Relaxed structures: CaMg3Bi2N6

In CaMg3Bi2N6, a fraction x of the Mg atoms was replaced by Zn. Every composition used one cell of 12 atoms with 3 of these sites, and the atoms and the lattice relaxed.

CaMg3Bi2N6 (P1), relaxed in vdW-DF3-opt1 (Quantum ESPRESSO):
12
Lattice="5.3612 -3.062 0.0054 5.3809 3.0957 0.0062 0.0058 0.0007 5.5653" pbc="T T T"
Mg 8.92 1.028 0.051
N 8.937 1.064 2.134
N 5.364 1.054 2.19
N 1.807 1.03 2.356
Bi 5.32 -1.079 2.782
Mg 8.931 -0.93 2.828
Mg 7.207 2.045 2.825
N 9.1 -0.878 4.898
N 7.213 1.877 4.897
N 5.198 -0.948 4.962
Ca 1.866 1.007 5.507
Bi 5.395 1.128 5.552

CaMg3Bi2N6 (P1), relaxed in r2SCAN+D3(BJ)-ATM (our DFT code):
12
Lattice="5.3462 -3.0536 0.0052 5.3653 3.0863 0.0062 0.0057 0.0007 5.5349" pbc="T T T"
Mg 8.896 1.024 0.05
N 3.555 -2.02 2.121
N 5.348 1.037 2.169
N 7.138 -2.021 2.367
Bi 5.302 -1.074 2.767
Mg 8.908 -0.925 2.812
Mg 7.186 2.036 2.81
N 5.173 -0.93 4.925
N 9.091 -0.875 4.875
N 7.185 1.856 4.874
Ca 1.86 1.005 5.465
Bi 5.379 1.122 5.522

CaMg3Bi2N6 (P1), relaxed in r2SCANh+SOC (our DFT code):
12
Lattice="5.3455 -3.0548 0.0047 5.3638 3.0862 0.0062 0.0054 0.0012 5.536" pbc="T T T"
Mg 8.895 1.022 0.05
N 3.563 -2.015 2.124
N 5.347 1.027 2.159
N 7.129 -2.016 2.373
Bi 5.301 -1.071 2.768
Mg 8.908 -0.924 2.815
Mg 7.184 2.035 2.812
N 5.169 -0.922 4.915
N 9.097 -0.88 4.88
N 7.176 1.849 4.879
Ca 1.857 1.004 5.465
Bi 5.378 1.117 5.522

CaMg2ZnBi2N6 (P1), relaxed in PBEsol (our DFT code):
12
Lattice="5.3324 -3.0468 -0.0044 5.3386 3.057 0.0022 -0.0014 0.0058 5.5443" pbc="T T T"
Mg 8.861 0.992 0.039
N 8.874 0.981 2.125
N 5.28 1.042 2.173
N 1.812 1.035 2.354
Bi 5.282 -1.085 2.767
Zn 8.849 -0.946 2.816
Mg 7.152 2.003 2.819
N 9.053 -0.875 4.812
N 5.166 -0.938 4.93
N 7.153 1.863 4.889
Ca 1.867 1.025 5.486
Bi 5.343 1.12 5.525

CaMg2ZnBi2N6 (P1), relaxed in vdW-DF3-opt1 (Quantum ESPRESSO):
12
Lattice="5.3367 -3.0483 -0.0042 5.3445 3.0614 0.0008 -0.0021 0.0044 5.5665" pbc="T T T"
Mg 8.869 1 0.04
N 8.868 0.984 2.122
N 5.293 1.053 2.189
N 1.819 1.02 2.356
Bi 5.284 -1.09 2.78
Zn 8.853 -0.947 2.826
Mg 7.158 2.003 2.831
N 9.055 -0.864 4.83
N 7.17 1.869 4.898
N 5.169 -0.947 4.957
Ca 1.87 1.026 5.512
Bi 5.352 1.127 5.549

CaMg2ZnBi2N6 (P1), relaxed in r2SCAN+D3(BJ)-ATM (our DFT code):
12
Lattice="5.3249 -3.0419 -0.0027 5.3327 3.0549 0.0019 -0.0007 0.004 5.5357" pbc="T T T"
Mg 8.85 0.998 0.04
N 8.861 0.993 2.117
N 5.286 1.034 2.168
N 1.805 1.025 2.362
Bi 5.272 -1.085 2.766
Zn 8.837 -0.938 2.814
Mg 7.144 1.998 2.815
N 9.051 -0.864 4.814
N 5.148 -0.93 4.92
N 7.147 1.847 4.875
Ca 1.865 1.021 5.469
Bi 5.34 1.12 5.519

CaMg2ZnBi2N6 (P1), relaxed in r2SCANh+SOC (our DFT code):
12
Lattice="5.3245 -3.0439 -0.0035 5.3323 3.0569 0.0023 -0.0009 0.0051 5.5354" pbc="T T T"
Mg 8.85 0.997 0.04
N 8.87 1.005 2.12
N 5.289 1.024 2.156
N 7.119 -2.012 2.364
Bi 5.273 -1.08 2.765
Zn 8.841 -0.933 2.818
Mg 7.142 2 2.816
N 9.057 -0.87 4.824
N 5.144 -0.922 4.91
N 7.139 1.84 4.878
Ca 1.861 1.019 5.466
Bi 5.339 1.116 5.516

CaMgZn2Bi2N6 (P1), relaxed in PBEsol (our DFT code):
12
Lattice="5.2673 -2.9983 -0.0025 5.3057 3.0644 0.006 0.0014 0.0076 5.5477" pbc="T T T"
Zn 8.78 1.035 0.068
N 3.431 -1.947 2.078
N 5.305 1.086 2.181
N 1.768 0.99 2.358
Zn 1.788 -1.012 2.814
Bi 5.206 -1.035 2.78
Mg 8.764 -0.858 2.816
N 7.151 1.832 4.821
N 8.963 -0.792 4.883
N 5.092 -0.939 4.951
Ca 1.863 0.964 5.503
Bi 5.337 1.127 5.538

CaMgZn2Bi2N6 (P1), relaxed in r2SCAN+D3(BJ)-ATM (our DFT code):
12
Lattice="5.2666 -2.9985 -0.0017 5.3035 3.0621 0.0067 0.0022 0.0075 5.5458" pbc="T T T"
Zn 8.776 1.032 0.07
N 8.743 1.104 2.091
N 5.293 1.075 2.176
N 1.771 0.999 2.367
Zn 1.791 -1.015 2.815
Bi 5.205 -1.039 2.782
Mg 8.766 -0.864 2.817
N 7.141 1.827 4.826
N 5.087 -0.925 4.943
N 8.971 -0.794 4.872
Ca 1.862 0.971 5.496
Bi 5.332 1.129 5.538

CaMgZn2Bi2N6 (P1), relaxed in r2SCANh+SOC (our DFT code):
12
Lattice="5.268 -3.0018 -0.0014 5.3038 3.0636 0.0069 0.0025 0.0074 5.5452" pbc="T T T"
Zn 8.778 1.03 0.07
N 3.454 -1.956 2.091
N 5.292 1.061 2.165
N 1.763 1.007 2.372
Zn 1.793 -1.017 2.819
Bi 5.207 -1.038 2.781
Mg 8.771 -0.865 2.819
N 7.132 1.824 4.834
N 5.087 -0.914 4.931
N 8.981 -0.804 4.875
Ca 1.858 0.972 5.492
Bi 5.332 1.125 5.536

CaZn3Bi2N6 (P1), relaxed in PBEsol (our DFT code):
12
Lattice="5.2519 -2.9881 -0.0102 5.2683 3.0159 -0.001 -0.0063 0.0082 5.5434" pbc="T T T"
Zn 8.731 1 0.057
N 8.666 0.995 2.074
N 5.228 1.07 2.181
N 1.782 0.975 2.356
Bi 5.174 -1.067 2.776
Zn 8.703 -0.912 2.811
Zn 7.048 1.987 2.821
N 8.934 -0.786 4.798
N 7.111 1.819 4.819
N 5.07 -0.941 4.945
Ca 1.87 0.996 5.501
Bi 5.295 1.123 5.53

CaZn3Bi2N6 (P1), relaxed in r2SCAN+D3(BJ)-ATM (our DFT code):
12
Lattice="5.2558 -2.991 -0.0082 5.2738 3.0215 -0.0007 -0.0051 0.0067 5.5414" pbc="T T T"
Zn 8.738 1.003 0.057
N 8.686 1.004 2.079
N 5.235 1.059 2.175
N 1.78 0.98 2.364
Bi 5.18 -1.067 2.777
Zn 8.713 -0.908 2.812
Zn 7.058 1.99 2.821
N 8.95 -0.789 4.803
N 7.109 1.814 4.822
N 5.07 -0.93 4.937
Ca 1.869 0.996 5.493
Bi 5.299 1.124 5.53

CaZn3Bi2N6 (P1), relaxed in r2SCANh+SOC (our DFT code):
12
Lattice="5.252 -2.9939 -0.0053 5.2706 3.0256 0.0008 -0.0028 0.0054 5.5435" pbc="T T T"
Zn 8.733 1.002 0.061
N 8.701 1.017 2.091
N 5.235 1.043 2.163
N 1.77 0.992 2.366
Bi 5.181 -1.062 2.78
Zn 8.713 -0.901 2.823
Zn 7.056 1.993 2.829
N 8.948 -0.803 4.82
N 7.095 1.81 4.833
N 5.067 -0.92 4.924
Ca 1.862 0.992 5.494
Bi 5.295 1.118 5.53
